Relaxed surfaces of Sb8Zn12Te10Al3Ga (P1)

Miller indices refer to the conventional cell with roughly a = 27.1 Å, b = 6.1 Å, c = 6.2 Å, alpha = 90.0°, beta = 90.0°, gamma = 90.0°. A slab's termination, or an adsorbate's site, needn't be the most stable one. Unless it was free, the lattice is the bulk crystal's, which may come from another functional.

A (100) slab (6 Al, 2 Ga, 16 Sb, 20 Te and 24 Zn atoms), relaxed in r2SCAN with the first 48 atoms held:
68
Lattice="8.6316 0 0 0.164 8.6319 0 0 0 41.3066" pbc="T T F"
Te 2.222 0.093 12.709
Te 2.226 4.236 12.719
Te 6.62 4.409 12.709
Te 6.624 8.552 12.719
Zn 6.54 2.17 14.156
Zn 2.306 6.486 14.156
Zn 2.226 2.158 14.34
Zn 6.623 6.474 14.34
Te 4.424 2.177 15.78
Te 8.657 2.156 15.777
Te 0.19 6.493 15.78
Te 4.423 6.472 15.777
Zn 0.085 0.013 17.329
Zn 4.282 0.013 17.305
Zn 4.483 4.328 17.329
Zn 8.68 4.329 17.305
Sb 2.191 0.002 18.829
Sb 6.589 4.318 18.829
Te 2.261 4.286 18.852
Te 6.659 8.602 18.852
Ga 2.226 2.072 20.444
Al 6.544 2.178 20.387
Ga 6.624 6.388 20.444
Al 2.31 6.494 20.387
Sb 0.059 2.146 21.966
Sb 4.395 2.153 21.96
Sb 0.161 6.469 21.96
Sb 4.457 6.462 21.966
Al 0.148 4.308 23.512
Al 4.388 4.307 23.526
Al 4.545 8.624 23.512
Al 8.786 8.623 23.526
Sb 2.26 4.306 25.093
Te 6.592 4.314 25.09
Te 2.358 8.63 25.09
Sb 6.658 8.622 25.093
Zn 6.542 2.078 26.615
Zn 2.229 2.23 26.638
Zn 2.308 6.394 26.615
Zn 6.626 6.546 26.638
Te 0.061 2.115 28.161
Te 4.399 2.192 28.165
Te 4.459 6.431 28.161
Te 0.165 6.508 28.165
Zn 0.118 4.311 29.605
Zn 4.516 8.627 29.605
Zn 4.425 4.312 29.784
Zn 0.191 8.628 29.784
Sb 6.551 3.13 7.483
Sb 6.587 6.051 7.83
Sb 0.349 6.377 9.437
Sb 4.27 6.318 9.489
Sb 5.142 2.192 9.774
Sb 7.934 2.184 9.776
Zn 0.1 4.411 11.117
Zn 4.54 8.392 11.065
Zn 4.427 4.357 11.214
Zn 8.786 8.365 11.158
Te 6.424 0.016 31.176
Te 2.433 8.607 31.165
Te 2.223 4.286 31.331
Te 6.638 4.337 31.322
Zn 1.557 2.048 32.642
Zn 7.208 2.084 32.631
Zn 1.654 6.544 32.63
Zn 7.305 6.571 32.642
Sb 0.05 1.452 34.627
Sb 0.181 7.172 34.627

A (100) slab (3 Al, 1 Ga, 8 Sb, 10 Te and 12 Zn atoms), relaxed in r2SCAN with the first 22 atoms held:
34
Lattice="6.0459 0 0 -0.0013 6.1618 0 0 0 38.6712" pbc="T T F"
Zn 3.02 0.014 11.521
Zn 0.006 3.087 11.704
Te 4.513 1.515 13.141
Te 1.532 4.67 13.145
Zn 0.039 0.056 14.694
Zn 2.978 3.053 14.669
Sb 1.521 1.553 16.193
Te 4.558 4.603 16.216
Al 3.017 0.023 17.752
Ga 0.068 3.027 17.809
Sb 4.544 1.532 19.331
Sb 1.529 4.632 19.325
Al 3.062 3.11 20.876
Al 6.032 6.135 20.89
Te 1.526 1.552 22.455
Sb 4.543 4.616 22.458
Zn 6.003 3.139 24.003
Zn 3.086 6.112 23.98
Te 4.567 1.512 25.525
Te 1.504 4.662 25.529
Zn 3.039 3.09 26.969
Zn 0.01 0.004 27.148
Sb 1.463 5.824 6.576
Sb 3.257 1.461 7.862
Zn 2.677 4.009 7.928
Zn 5.681 0.088 8.468
Te 4.427 4.513 10.049
Te 1.39 1.462 10.088
Te 1.648 1.455 28.571
Te 4.656 4.512 28.635
Zn 3.406 0.094 30.206
Sb 5.837 1.471 30.804
Zn 0.37 4.019 30.75
Sb 1.578 5.839 32.099

A (01-1) slab (9 Al, 3 Ga, 24 Sb, 30 Te and 36 Zn atoms), relaxed in r2SCAN with the first 34 atoms held:
102
Lattice="8.6316 0 0 0.0175 27.0264 0 0 0 25.85" pbc="T T F"
Sb 0.035 25.709 11.456
Sb 0.67 1.319 12.104
Zn 2.125 5.699 12.144
Te 0.009 7.323 12.137
Al 2.129 11.93 12.136
Zn 6.445 18.181 12.085
Te 8.615 19.707 12.122
Sb 3.577 1.318 12.198
Zn 6.442 5.882 12.156
Te 4.242 7.319 12.158
Ga 6.442 11.987 12.242
Sb 4.276 13.509 12.168
Sb 8.611 13.503 12.161
Zn 2.126 18.158 12.236
Te 4.277 19.703 12.199
Zn 2.133 24.279 12.158
Zn 6.449 24.443 12.162
Sb 4.23 25.709 12.864
Te 6.438 4.251 14.221
Zn 8.56 2.585 14.31
Zn 4.238 2.748 14.309
Zn 8.499 8.847 14.301
Zn 4.301 8.872 14.301
Te 2.08 10.394 14.344
Sb 6.407 10.371 14.312
Al 4.206 15.069 14.323
Al 8.598 15.054 14.322
Sb 2.079 16.636 14.324
Te 6.41 16.633 14.316
Zn 8.568 21.147 14.319
Zn 4.243 21.326 14.318
Te 6.492 22.766 14.281
Te 2.045 4.262 14.394
Te 2.003 22.774 14.355
Sb 4.585 25.585 6.986
Te 4.368 7.513 7.648
Sb 4.26 13.658 7.58
Sb 8.636 13.658 7.585
Te 4.343 19.788 7.626
Te 8.588 7.462 7.67
Te 8.624 19.848 7.67
Sb 8.012 1.298 7.785
Sb 5.233 1.034 8.052
Zn 2.184 6.343 8.328
Zn 6.491 18.508 8.339
Zn 2.159 18.625 8.32
Zn 6.485 24.516 8.324
Zn 6.456 6.213 8.416
Ga 2.134 12.357 8.404
Al 6.447 12.459 8.419
Zn 2.591 24.843 8.441
Sb 0.139 25.762 8.613
Zn 0.006 2.681 9.939
Te 2.177 4.256 9.862
Zn 0.04 8.834 9.933
Zn 4.225 8.826 9.945
Al 4.336 14.987 9.906
Al 8.559 14.99 9.91
Zn 4.33 21.061 9.923
Zn 0.038 21.227 9.916
Zn 4.303 2.654 9.984
Sb 2.133 10.347 10.035
Te 6.445 10.38 10.044
Te 2.136 16.589 9.995
Sb 6.449 16.584 10.021
Te 2.277 22.721 9.994
Te 6.454 4.238 10.086
Te 6.435 22.675 10.12
Sb 4.235 25.654 15.773
Sb 7.76 1.225 16.383
Sb 4.899 1.282 16.383
Te 4.193 7.282 16.423
Te 4.247 19.649 16.418
Zn 1.842 24.497 16.437
Zn 6.348 5.726 16.492
Te 8.507 7.294 16.45
Al 6.399 11.887 16.496
Sb 4.242 13.463 16.452
Sb 8.557 13.463 16.46
Zn 2.074 18.132 16.453
Te 8.53 19.642 16.503
Zn 6.5 24.319 16.477
Zn 2.021 5.765 16.611
Ga 2.083 11.894 16.695
Zn 6.387 18.065 16.69
Sb 8.433 25.775 17.491
Zn 4.174 21.671 18.019
Zn 4.182 3.115 18.135
Zn 8.281 3.124 18.06
Zn 0.022 9.327 18.082
Zn 4.105 9.306 18.071
Al 8.455 15.458 18.149
Zn 8.509 21.74 18.062
Al 4.337 15.448 18.152
Te 1.927 4.197 18.73
Te 6.375 10.495 18.702
Te 2.063 22.96 18.688
Te 6.239 4.528 18.836
Te 2.084 16.681 18.807
Te 6.303 22.863 18.773
Sb 2.072 10.602 18.947
Sb 6.391 16.803 19.042

A (01-1) slab (9 Al, 3 Ga, 24 Sb, 30 Te and 36 Zn atoms), relaxed in r2SCAN with the first 34 atoms held:
102
Lattice="8.6316 0 0 0.0175 27.0264 0 0 0 25.85" pbc="T T F"
Sb 0.035 25.709 11.456
Sb 0.67 1.319 12.104
Zn 2.125 5.699 12.144
Te 0.009 7.323 12.137
Al 2.129 11.93 12.136
Zn 6.445 18.181 12.085
Te 8.615 19.707 12.122
Sb 3.577 1.318 12.198
Zn 6.442 5.882 12.156
Te 4.242 7.319 12.158
Ga 6.442 11.987 12.242
Sb 4.276 13.509 12.168
Sb 8.611 13.503 12.161
Zn 2.126 18.158 12.236
Te 4.277 19.703 12.199
Zn 2.133 24.279 12.158
Zn 6.449 24.443 12.162
Sb 4.23 25.709 12.864
Te 6.438 4.251 14.221
Zn 8.56 2.585 14.31
Zn 4.238 2.748 14.309
Zn 8.499 8.847 14.301
Zn 4.301 8.872 14.301
Te 2.08 10.394 14.344
Sb 6.407 10.371 14.312
Al 4.206 15.069 14.323
Al 8.598 15.054 14.322
Sb 2.079 16.636 14.324
Te 6.41 16.633 14.316
Zn 8.568 21.147 14.319
Zn 4.243 21.326 14.318
Te 6.492 22.766 14.281
Te 2.045 4.262 14.394
Te 2.003 22.774 14.355
Sb 4.588 25.592 6.991
Te 4.369 7.505 7.648
Sb 4.263 13.655 7.575
Sb 8.635 13.656 7.581
Te 4.344 19.79 7.624
Te 8.587 7.456 7.669
Te 8.624 19.852 7.67
Sb 8.023 1.301 7.761
Sb 5.236 1.051 8.03
Zn 2.184 6.339 8.332
Zn 6.492 18.513 8.338
Zn 2.16 18.629 8.318
Zn 6.486 24.52 8.325
Zn 6.456 6.207 8.421
Ga 2.135 12.358 8.403
Al 6.447 12.453 8.418
Zn 2.591 24.855 8.44
Sb 0.137 25.767 8.608
Zn 0.004 2.676 9.925
Te 2.178 4.251 9.867
Zn 0.041 8.832 9.928
Zn 4.225 8.825 9.941
Al 4.337 14.987 9.902
Al 8.559 14.99 9.906
Zn 4.33 21.063 9.922
Zn 0.041 21.236 9.916
Zn 4.307 2.644 9.979
Sb 2.134 10.347 10.033
Te 6.446 10.374 10.047
Te 2.136 16.589 9.992
Sb 6.449 16.588 10.019
Te 2.281 22.726 9.99
Te 6.455 4.234 10.092
Te 6.435 22.675 10.119
Sb 4.242 25.658 15.771
Sb 7.747 1.213 16.383
Sb 4.882 1.276 16.385
Te 4.197 7.28 16.427
Te 4.24 19.644 16.418
Zn 6.353 5.726 16.491
Te 8.511 7.293 16.453
Al 6.399 11.882 16.502
Sb 4.244 13.464 16.455
Sb 8.553 13.464 16.463
Zn 2.067 18.13 16.457
Te 8.524 19.644 16.506
Zn 6.439 24.302 16.503
Zn 1.922 24.493 16.457
Zn 2.024 5.766 16.607
Ga 2.082 11.9 16.691
Zn 6.383 18.068 16.691
Sb 8.437 25.751 17.348
Zn 4.156 21.648 18.038
Zn 4.189 3.102 18.143
Zn 8.31 3.117 18.062
Zn 0.024 9.328 18.085
Zn 4.105 9.306 18.072
Zn 8.485 21.749 18.06
Al 4.337 15.45 18.155
Al 8.45 15.46 18.153
Te 1.941 4.197 18.733
Te 6.375 10.488 18.711
Te 2.049 22.952 18.691
Te 6.257 4.503 18.828
Te 2.081 16.679 18.815
Te 6.274 22.85 18.785
Sb 2.074 10.605 18.945
Sb 6.388 16.808 19.046

A (011) slab (9 Al, 3 Ga, 24 Sb, 30 Te and 36 Zn atoms), relaxed in r2SCAN with the first 34 atoms held:
102
Lattice="8.6335 0 0 0.0009 27.0264 0 0 0 25.8632" pbc="T T F"
Te 4.44 4.269 11.509
Zn 6.692 5.706 11.545
Zn 2.363 5.889 11.547
Te 4.491 10.402 11.539
Al 6.7 11.937 11.545
Ga 2.277 11.994 11.545
Te 0.202 16.64 11.549
Sb 4.511 16.643 11.534
Zn 2.435 18.188 11.541
Zn 6.6 18.165 11.541
Te 4.479 22.781 11.455
Zn 6.678 24.286 11.541
Zn 2.357 24.45 11.542
Te 0.298 4.258 11.583
Sb 0.207 10.378 11.55
Te 0.239 22.773 11.626
Sb 6.665 1.326 13.001
Zn 0.257 8.856 13.642
Zn 0.249 2.594 13.707
Zn 4.567 2.757 13.701
Te 2.424 7.331 13.744
Te 6.718 7.328 13.661
Sb 2.399 13.511 13.711
Sb 6.708 13.517 13.691
Al 0.239 15.063 13.737
Al 4.552 15.077 13.662
Te 2.438 19.716 13.71
Te 6.678 19.712 13.689
Zn 0.24 21.156 13.704
Zn 4.559 21.335 13.695
Sb 3.105 25.718 13.745
Sb 6.012 25.717 13.651
Zn 4.576 8.88 13.76
Sb 2.469 1.328 14.408
Sb 4.519 10.23 6.849
Sb 0.173 16.392 6.911
Te 0.042 22.512 7.01
Te 0.099 4.181 7.1
Te 0.165 10.362 7.06
Te 4.362 22.828 7.128
Te 4.497 4.063 7.172
Te 4.503 16.538 7.163
Al 2.424 11.56 7.723
Ga 6.535 11.623 7.729
Zn 6.616 23.917 7.718
Zn 2.317 5.29 7.801
Zn 2.204 17.676 7.783
Zn 6.793 17.696 7.802
Zn 2.086 23.908 7.791
Zn 6.596 5.368 7.852
Sb 2.237 1.26 8.374
Zn 4.507 8.962 9.202
Al 0.201 15.168 9.212
Zn 4.452 21.261 9.246
Zn 0.15 21.305 9.35
Zn 4.275 2.542 9.433
Zn 0.301 2.714 9.384
Te 2.355 7.388 9.357
Zn 0.195 8.92 9.389
Sb 2.348 13.563 9.406
Sb 6.68 13.574 9.442
Al 4.509 15.127 9.359
Te 2.298 19.732 9.397
Te 6.636 19.748 9.418
Te 6.654 7.389 9.453
Sb 1.564 25.807 9.467
Sb 7.337 25.754 9.468
Sb 6.667 1.383 10.091
Te 0.242 4.372 15.741
Sb 0.242 16.683 15.811
Te 0.257 22.786 15.784
Te 4.716 4.305 15.873
Zn 2.487 5.81 15.948
Zn 6.759 5.976 15.942
Te 0.233 10.441 15.867
Sb 4.561 10.433 15.85
Ga 6.631 12.061 15.946
Te 4.56 16.643 15.858
Zn 2.335 18.21 15.908
Zn 6.789 18.216 15.897
Zn 2.44 24.352 15.91
Zn 6.749 24.387 15.864
Al 2.434 12.018 15.959
Te 4.616 22.786 15.97
Sb 2.571 1.269 17.251
Zn 5.024 2.183 17.423
Zn 0.255 20.787 17.438
Zn 0.291 2.527 17.534
Zn 0.304 8.421 17.543
Zn 4.612 8.512 17.54
Al 4.555 14.552 17.484
Al 0.236 14.67 17.462
Zn 4.617 20.725 17.519
Sb 7.673 26 17.805
Sb 1.82 25.732 18.066
Te 2.465 7.185 18.195
Te 6.767 7.24 18.244
Te 6.769 19.518 18.205
Te 2.418 19.567 18.178
Sb 6.743 13.343 18.292
Sb 2.367 13.354 18.288
Sb 7.025 1.455 18.872

A (011) slab (9 Al, 3 Ga, 24 Sb, 30 Te and 36 Zn atoms), relaxed in r2SCAN with the first 34 atoms held:
102
Lattice="8.6335 0 0 0.0009 27.0264 0 0 0 25.8632" pbc="T T F"
Te 4.44 4.269 11.509
Zn 6.692 5.706 11.545
Zn 2.363 5.889 11.547
Te 4.491 10.402 11.539
Al 6.7 11.937 11.545
Ga 2.277 11.994 11.545
Te 0.202 16.64 11.549
Sb 4.511 16.643 11.534
Zn 2.435 18.188 11.541
Zn 6.6 18.165 11.541
Te 4.479 22.781 11.455
Zn 6.678 24.286 11.541
Zn 2.357 24.45 11.542
Te 0.298 4.258 11.583
Sb 0.207 10.378 11.55
Te 0.239 22.773 11.626
Sb 6.665 1.326 13.001
Zn 0.257 8.856 13.642
Zn 0.249 2.594 13.707
Zn 4.567 2.757 13.701
Te 2.424 7.331 13.744
Te 6.718 7.328 13.661
Sb 2.399 13.511 13.711
Sb 6.708 13.517 13.691
Al 0.239 15.063 13.737
Al 4.552 15.077 13.662
Te 2.438 19.716 13.71
Te 6.678 19.712 13.689
Zn 0.24 21.156 13.704
Zn 4.559 21.335 13.695
Sb 3.105 25.718 13.745
Sb 6.012 25.717 13.651
Zn 4.576 8.88 13.76
Sb 2.469 1.328 14.408
Sb 4.514 10.226 6.846
Sb 0.174 16.391 6.908
Te 0.06 22.54 7.021
Te 0.068 4.195 7.087
Te 0.163 10.365 7.053
Te 4.377 22.829 7.125
Te 4.481 4.072 7.168
Te 4.503 16.543 7.158
Al 2.423 11.56 7.723
Ga 6.528 11.62 7.727
Zn 6.623 23.933 7.713
Zn 2.291 5.281 7.803
Zn 6.576 5.392 7.833
Zn 2.204 17.676 7.781
Zn 6.794 17.696 7.799
Zn 2.117 23.918 7.787
Sb 2.239 1.284 8.519
Zn 4.499 8.959 9.201
Al 0.2 15.168 9.211
Zn 4.456 21.259 9.251
Zn 4.356 2.546 9.411
Zn 0.237 2.732 9.356
Te 2.346 7.386 9.354
Zn 0.19 8.921 9.385
Sb 2.348 13.564 9.406
Sb 6.679 13.573 9.439
Al 4.509 15.13 9.356
Te 2.301 19.734 9.394
Te 6.641 19.75 9.414
Zn 0.154 21.305 9.354
Te 6.646 7.396 9.453
Sb 1.552 25.82 9.467
Sb 7.321 25.762 9.467
Sb 6.674 1.379 10.092
Te 0.241 4.37 15.743
Sb 0.243 16.685 15.81
Te 0.258 22.79 15.778
Te 4.719 4.298 15.876
Zn 2.49 5.8 15.947
Zn 6.758 5.971 15.941
Te 0.235 10.44 15.869
Sb 4.562 10.431 15.852
Ga 6.634 12.058 15.948
Te 4.562 16.647 15.858
Zn 2.337 18.211 15.911
Zn 6.789 18.217 15.901
Zn 2.438 24.358 15.923
Zn 6.751 24.396 15.869
Al 2.435 12.02 15.963
Te 4.616 22.79 15.966
Sb 2.566 1.26 17.254
Zn 5.022 2.168 17.423
Zn 0.256 20.793 17.434
Zn 0.286 2.517 17.53
Zn 0.304 8.416 17.543
Zn 4.612 8.507 17.539
Al 4.555 14.554 17.486
Al 0.239 14.671 17.46
Zn 4.616 20.73 17.515
Sb 7.68 25.978 17.825
Sb 1.834 25.724 18.094
Te 2.465 7.181 18.194
Te 6.767 7.236 18.244
Te 6.77 19.527 18.204
Te 2.417 19.573 18.178
Sb 6.746 13.346 18.293
Sb 2.367 13.355 18.294
Sb 7.024 1.438 18.865
